Relaxed structures: R-3c AlF3(0001) on I4122 CdAs2(100)

2 cells of AlF3(0001) on 1 of CdAs2(100), with [11-20] along [001]; the film is strained by −2.0% and −3.7% in the plane and +1.4% along its normal. The learned potential PET-MAD placed the film on the substrate, for up to three pairs of terminations. DFT then relaxed up to 6 Å on each side of the interface, with the rest of the substrate held and the rest of the film rigid, and the same atoms of each slab alone.

The interface (18 Al, 24 As, 12 Cd and 54 F atoms), relaxed in r2SCAN+rVV10:
108
Lattice="4.7008 0 0 0 7.9968 0 0 0 60.48" pbc="T T F"
Cd 0.081 0.507 7.818
As 1.991 2.208 7.906
As 0.592 3.607 9.344
As 2.851 0.548 9.517
As 4.163 2.097 10.914
Cd 2.3 4.062 11.332
Cd 1.089 0.09 11.596
As 4.107 5.995 11.957
As 0.588 4.482 13.455
As 2.938 7.513 13.455
As 1.763 5.998 14.97
Cd 0 0 15.454
Cd 3.526 3.998 15.454
As 1.763 1.999 15.938
As 2.938 0.484 17.453
As 0.588 3.514 17.453
As 4.113 1.999 18.968
Cd 1.175 0 19.452
Cd 2.35 3.998 19.452
As 4.113 5.998 19.936
As 0.588 4.482 21.451
As 2.938 7.513 21.451
As 1.763 5.998 22.967
Cd 0 0 23.451
Cd 3.526 3.998 23.451
As 1.763 1.999 23.934
As 2.938 0.484 25.45
As 0.588 3.514 25.45
As 4.109 2.003 26.961
Cd 2.376 4.049 27.377
Cd 1.206 0.067 27.543
As 4.09 6.037 27.903
As 0.57 4.541 29.434
As 3.028 7.636 29.416
As 1.751 6.183 30.825
F 0.707 1.299 31.039
Cd 3.576 4.368 31.429
Al 0.992 0.203 32.267
F 1.917 1.407 33.237
F 3.873 2.937 33.202
F 4.23 0.38 33.28
F 4.557 5.45 33.297
F 1.687 7.057 33.555
Al 3.354 1.68 34.27
Al 0.94 5.814 34.538
F 0.082 1.865 35.391
F 2.416 2.812 35.371
F 0.478 4.365 35.44
F 2.785 0.371 35.452
F 2.473 5.82 35.461
F 0.082 6.91 35.563
Al 0.991 2.98 36.459
Al 3.293 7.051 36.536
F 1.53 1.645 37.531
F 4.235 3.205 37.53
F 1.891 4.122 37.539
F 4.177 0.182 37.608
F 3.859 5.697 37.58
F 1.838 7.174 37.56
Al 0.966 0.333 38.61
Al 3.316 4.331 38.61
F 2.417 0.522 39.668
F 0.056 1.473 39.66
F 2.75 3.006 39.672
F 0.067 4.521 39.668
F 2.406 5.472 39.66
F 0.4 7.004 39.672
Al 3.314 1.668 40.719
Al 0.964 5.667 40.719
F 3.875 0.336 41.773
F 1.866 1.851 41.77
F 4.214 2.809 41.775
F 1.524 4.334 41.773
F 4.216 5.85 41.77
F 1.863 6.808 41.775
Al 0.966 2.998 42.826
Al 3.316 6.997 42.826
F 2.406 0.141 43.876
F 0.4 1.673 43.888
F 2.417 3.188 43.884
F 0.056 4.139 43.876
F 2.75 5.671 43.888
F 0.067 7.186 43.884
Al 0.964 0.335 44.935
Al 3.314 4.334 44.935
F 4.189 0.505 45.967
F 1.839 1.492 46.009
F 3.859 2.987 46.013
F 1.865 4.503 45.988
F 4.228 5.467 45.999
F 1.553 7.001 45.983
Al 3.292 1.631 47.049
Al 0.989 5.671 47.048
F 2.75 0.293 48.12
F 0.076 1.773 48.065
F 0.461 4.328 48.115
F 2.44 5.816 48.108
F 0.105 6.861 48.055
F 2.442 2.825 48.161
Al 0.911 2.927 49.093
Al 3.377 6.91 49.186
F 4.165 0.305 50.208
F 1.735 1.716 50.216
F 4.546 3.209 50.338
F 4.029 5.804 50.252
F 1.888 7.143 50.257
Al 0.972 0.376 51.017
F 0.97 0.412 52.642

The strained slab of R-3c AlF3(0001) alone (18 Al and 54 F atoms), relaxed in r2SCAN+rVV10:
72
Lattice="4.7008 0 0 0 7.9968 0 0 0 35.84" pbc="T T F"
F 0.949 0.275 7.064
Al 0.962 0.311 8.68
F 1.89 1.533 9.436
F 4.045 2.877 9.448
F 4.511 5.513 9.377
F 4.162 0.385 9.5
F 1.724 6.975 9.482
Al 3.373 1.777 10.507
Al 0.895 5.773 10.601
F 2.424 5.875 11.544
F 2.746 0.403 11.577
F 0.094 1.831 11.643
F 2.429 2.873 11.576
F 0.453 4.364 11.577
F 0.073 6.918 11.642
Al 0.982 3.02 12.64
Al 3.284 7.065 12.645
F 4.187 0.191 13.725
F 1.541 1.698 13.716
F 4.225 3.233 13.695
F 1.865 4.175 13.702
F 3.849 5.711 13.688
F 1.832 7.211 13.685
Al 0.959 0.365 14.757
Al 3.309 4.364 14.757
F 2.41 0.555 15.814
F 0.049 1.506 15.806
F 2.743 3.038 15.818
F 0.06 4.553 15.814
F 2.399 5.504 15.806
F 0.393 7.037 15.818
Al 3.307 1.701 16.865
Al 0.957 5.699 16.865
F 3.868 0.369 17.919
F 1.859 1.884 17.916
F 4.207 2.842 17.921
F 1.517 4.367 17.919
F 4.209 5.882 17.916
F 1.856 6.84 17.921
Al 0.959 3.031 18.972
Al 3.309 7.029 18.972
F 2.399 0.173 20.022
F 0.393 1.706 20.034
F 2.41 3.221 20.03
F 0.049 4.172 20.022
F 2.743 5.704 20.034
F 0.06 7.219 20.03
Al 0.957 0.368 21.081
Al 3.307 4.366 21.081
F 4.182 0.538 22.113
F 1.858 4.536 22.134
F 4.221 5.5 22.145
F 1.546 7.034 22.129
F 1.832 1.524 22.155
F 3.852 3.02 22.159
Al 3.285 1.664 23.195
Al 0.982 5.704 23.194
F 0.069 1.806 24.212
F 0.098 6.893 24.202
F 2.743 0.325 24.266
F 2.435 2.857 24.307
F 0.454 4.361 24.261
F 2.433 5.848 24.254
Al 0.904 2.96 25.239
Al 3.37 6.943 25.332
F 4.158 0.337 26.354
F 1.728 1.748 26.363
F 4.022 5.836 26.398
F 1.881 7.175 26.403
F 4.539 3.241 26.485
Al 0.965 0.409 27.163
F 0.962 0.445 28.789

The strained slab of R-3c AlF3(0001) alone (18 Al and 54 F atoms), relaxed in r2SCAN+rVV10:
72
Lattice="4.7008 0 0 0 7.9968 0 0 0 33.6" pbc="T T F"
F 1.248 5.151 6.912
F 3.635 0.097 7.182
F 3.075 2.686 7.478
Al 3.526 1.303 8.301
Al 1.296 5.149 8.517
F 4.482 5.386 9.328
F 2.208 6.365 9.345
F 2.138 1.274 9.442
F 4.593 2.306 9.377
F 1.846 3.828 9.469
F 4.224 7.915 9.535
Al 1.268 2.431 10.485
Al 3.648 6.565 10.468
F 2.722 2.657 11.531
F 0.368 3.612 11.522
F 3.088 5.16 11.486
F 0.396 6.632 11.537
F 0.696 1.142 11.573
F 2.715 7.623 11.557
Al 3.619 3.811 12.577
Al 1.266 7.798 12.601
F 2.178 0.94 13.64
F 2.167 3.988 13.648
F 4.528 4.939 13.64
F 4.518 7.986 13.648
F 4.184 2.473 13.652
F 1.834 6.471 13.652
Al 3.62 1.135 14.699
Al 1.27 5.133 14.699
F 0.368 1.318 15.75
F 2.718 5.316 15.75
F 2.721 2.276 15.755
F 0.709 3.801 15.754
F 0.37 6.275 15.755
F 3.06 7.8 15.754
Al 1.268 2.465 16.806
Al 3.618 6.463 16.806
F 1.834 1.14 17.868
F 4.518 2.655 17.864
F 2.178 3.606 17.856
F 4.184 5.138 17.868
F 2.167 6.653 17.864
F 4.528 7.604 17.856
Al 3.62 3.8 18.915
Al 1.27 7.799 18.915
F 0.37 0.943 19.971
F 3.06 2.468 19.969
F 0.368 3.984 19.966
F 2.721 4.942 19.971
F 0.709 6.467 19.969
F 2.718 7.982 19.966
Al 3.612 1.119 21.033
Al 1.275 5.13 21.012
F 2.149 1.314 22.077
F 4.498 2.286 22.078
F 1.843 3.797 22.064
F 4.53 5.302 22.061
F 2.152 6.282 22.095
F 4.158 7.773 22.133
Al 1.248 2.501 23.125
Al 3.607 6.366 23.157
F 0.66 1.095 24.108
F 3.082 5.014 24.13
F 2.65 2.553 24.215
F 0.379 3.642 24.202
F 0.321 6.578 24.34
F 2.743 7.543 24.258
Al 1.249 7.824 25.106
Al 3.644 3.538 25.335
F 4.298 2.217 26.139
F 2.88 4.43 26.5
F 1.498 7.912 26.699
